Relaxed crystal structures

LiLa2Mg16 (R3m), relaxed in r2SCAN:
{"group": "R3m", "cell": {"a": 10.343, "c": 15.199}, "sites": [["Li", "3a", 0, 0, 0.0003], ["La", "3a", 0, 0, 0.2372], ["La", "3a", 0, 0, 0.5679], ["Mg", "3a", 0, 0, 0.8053], ["Mg", "9b", 0.1646, 0.8354, 0.3883], ["Mg", "9b", 0.168, 0.832, 0.735], ["Mg", "9b", 0.1698, 0.8302, 0.082], ["Mg", "18c", 0.0003, 0.3002, 0.9018]]}

LiLaMg2 (F-43m), relaxed in r2SCAN:
{"group": "F-43m", "cell": {"a": 7.449}, "sites": [["Li", "4a", 0, 0, 0], ["La", "4c", 0.25, 0.25, 0.25], ["Mg", "4b", 0.5, 0.5, 0.5], ["Mg", "4d", 0.75, 0.75, 0.75]]}

LiLa2Mg3 (R-3m), relaxed in r2SCAN:
{"group": "R-3m", "cell": {"a": 6.242, "c": 14.871}, "sites": [["Li", "3a", 0, 0, 0], ["La", "6c", 0, 0, 0.379], ["Mg", "9d", 0.5, 0, 0.5]]}

LiLaMg2 (Cmcm), relaxed in r2SCAN:
{"group": "Cmcm", "cell": {"a": 4.877, "b": 10.492, "c": 8.199}, "sites": [["La", "4c", 0, 0.442, 0.25], ["Li", "4c", 0, 0.7296, 0.25], ["Mg", "8f", 0, 0.1458, 0.0573]]}

LiLaMg2 (P4/nmm), relaxed in r2SCAN:
{"group": "P4/nmm", "origin": 2, "cell": {"a": 5.241, "c": 7.489}, "sites": [["Li", "2a", 0.75, 0.25, 0], ["Mg", "2b", 0.75, 0.25, 0.5], ["La", "2c", 0.25, 0.25, 0.2446], ["Mg", "2c", 0.25, 0.25, 0.7487]]}

LiLaMg2 (P42/mmc), relaxed in r2SCAN:
{"group": "P4_2/mmc", "cell": {"a": 5.262, "c": 7.466}, "sites": [["La", "2c", 0, 0.5, 0], ["Mg", "2d", 0, 0.5, 0.5], ["Li", "2e", 0, 0, 0.25], ["Mg", "2f", 0.5, 0.5, 0.25]]}
